Relaxed surfaces of CaPt2As (Pnma)

Miller indices refer to the conventional cell with roughly a = 7.5 Å, b = 7.0 Å, c = 5.7 Å. A slab's termination, or an adsorbate's site, needn't be the most stable one. Unless it was free, the lattice is the bulk crystal's, which may come from another functional.

A (201) slab with C added as an adsorbate (12 As, 1 C, 12 Ca and 24 Pt atoms), relaxed in RPBE with the first 30 atoms held:
49
Lattice="7.0935 0 0 0 13.7979 0 0 0 24.2432" pbc="T T F"
As 1.773 0.708 5.951
Pt 3.864 1.862 6.685
Pt 6.776 1.862 6.685
Ca 1.773 3.921 6.889
Pt 0.349 12.795 7.17
Pt 3.198 12.795 7.17
As 5.32 11.41 7.271
Ca 1.773 10.232 7.44
As 5.32 3.59 7.931
As 1.773 6.941 7.855
Ca 5.32 8.509 7.975
Pt 3.9 5.73 8.431
Pt 6.74 5.73 8.431
Ca 5.32 0.432 8.807
Pt 0.369 2.726 9.264
Pt 3.178 2.726 9.264
Pt 3.904 11.107 9.464
Pt 6.736 11.107 9.464
Ca 1.773 13.39 9.705
Pt 0.374 8.116 9.922
Pt 3.173 8.116 9.922
As 5.32 6.819 10.462
As 1.773 10.273 10.452
Ca 1.773 5.276 10.596
Ca 5.32 3.763 11.147
As 1.773 2.22 11.281
As 5.32 12.563 11.291
Pt 3.921 0.923 11.821
Pt 6.72 0.923 11.821
Ca 5.32 9.447 12.038
Pt 0.337 11.69 12.289
Pt 3.193 11.769 12.285
Pt 3.912 6.286 12.498
Pt 6.747 6.295 12.489
Ca 1.829 8.598 12.956
Pt 0.352 3.275 13.313
Pt 3.217 3.304 13.286
Ca 1.788 0.594 13.784
As 1.746 5.373 13.779
As 5.321 2.123 13.957
Ca 5.359 12.762 14.283
As 1.719 11.52 14.479
Pt 6.703 10.064 14.62
Pt 3.872 10.267 14.615
Ca 5.336 5.159 14.873
Pt 0.372 7.198 15.116
Pt 3.105 7.007 15.181
C 6.149 8.464 15.626
As 4.399 8.667 16.39

A (201) slab with C added as an adsorbate (12 As, 1 C, 12 Ca and 24 Pt atoms), relaxed in RPBE with the first 30 atoms held:
49
Lattice="7.0935 0 0 0 13.7979 0 0 0 24.2432" pbc="T T F"
As 1.773 0.708 5.951
Pt 3.864 1.862 6.685
Pt 6.776 1.862 6.685
Ca 1.773 3.921 6.889
Pt 0.349 12.795 7.17
Pt 3.198 12.795 7.17
As 5.32 11.41 7.271
Ca 1.773 10.232 7.44
As 5.32 3.59 7.931
As 1.773 6.941 7.855
Ca 5.32 8.509 7.975
Pt 3.9 5.73 8.431
Pt 6.74 5.73 8.431
Ca 5.32 0.432 8.807
Pt 0.369 2.726 9.264
Pt 3.178 2.726 9.264
Pt 3.904 11.107 9.464
Pt 6.736 11.107 9.464
Ca 1.773 13.39 9.705
Pt 0.374 8.116 9.922
Pt 3.173 8.116 9.922
As 5.32 6.819 10.462
As 1.773 10.273 10.452
Ca 1.773 5.276 10.596
Ca 5.32 3.763 11.147
As 1.773 2.22 11.281
As 5.32 12.563 11.291
Pt 3.921 0.923 11.821
Pt 6.72 0.923 11.821
Ca 5.32 9.447 12.038
Pt 0.361 11.75 12.265
Pt 3.186 11.75 12.265
Pt 3.925 6.291 12.553
Pt 6.715 6.291 12.553
Ca 1.773 8.645 13.063
Pt 0.338 3.289 13.301
Pt 3.209 3.289 13.301
As 1.773 5.379 13.689
Ca 1.773 0.582 13.782
As 5.32 2.072 13.912
Ca 5.32 12.78 14.268
As 1.773 11.515 14.476
Pt 3.917 10.243 14.613
Pt 6.723 10.243 14.613
Ca 5.32 5.021 14.884
C 1.773 6.79 15.187
Pt 3.613 7.419 15.182
Pt 7.027 7.419 15.182
As 5.32 8.936 16.239

A (201) slab (12 As, 12 Ca and 24 Pt atoms), relaxed in RPBE with the first 30 atoms held:
48
Lattice="7.0935 0 0 0 13.7979 0 0 0 24.2432" pbc="T T F"
As 1.773 0.708 5.951
Pt 3.864 1.862 6.685
Pt 6.776 1.862 6.685
Ca 1.773 3.921 6.889
Pt 0.349 12.795 7.17
Pt 3.198 12.795 7.17
As 5.32 11.41 7.271
Ca 1.773 10.232 7.44
As 5.32 3.59 7.931
As 1.773 6.941 7.855
Ca 5.32 8.509 7.975
Pt 3.9 5.73 8.431
Pt 6.74 5.73 8.431
Ca 5.32 0.432 8.807
Pt 0.369 2.726 9.264
Pt 3.178 2.726 9.264
Pt 3.904 11.107 9.464
Pt 6.736 11.107 9.464
Ca 1.773 13.39 9.705
Pt 0.374 8.116 9.922
Pt 3.173 8.116 9.922
As 5.32 6.819 10.462
As 1.773 10.273 10.452
Ca 1.773 5.276 10.596
Ca 5.32 3.763 11.147
As 1.773 2.22 11.281
As 5.32 12.563 11.291
Pt 3.921 0.923 11.821
Pt 6.72 0.923 11.821
Ca 5.32 9.447 12.038
Pt 0.36 11.737 12.28
Pt 3.186 11.739 12.284
Pt 3.917 6.302 12.482
Pt 6.722 6.3 12.485
Ca 1.771 8.609 12.94
Pt 0.343 3.31 13.316
Pt 3.179 3.309 13.297
Ca 1.773 0.518 13.762
As 1.768 5.441 13.829
As 5.309 2.099 13.882
Ca 5.32 12.603 14.304
As 1.774 11.418 14.484
Pt 3.897 10.042 14.573
Pt 6.745 10.04 14.57
Ca 5.317 5.111 14.86
Pt 0.318 7.17 15.064
Pt 3.229 7.171 15.057
As 5.32 8.323 15.777
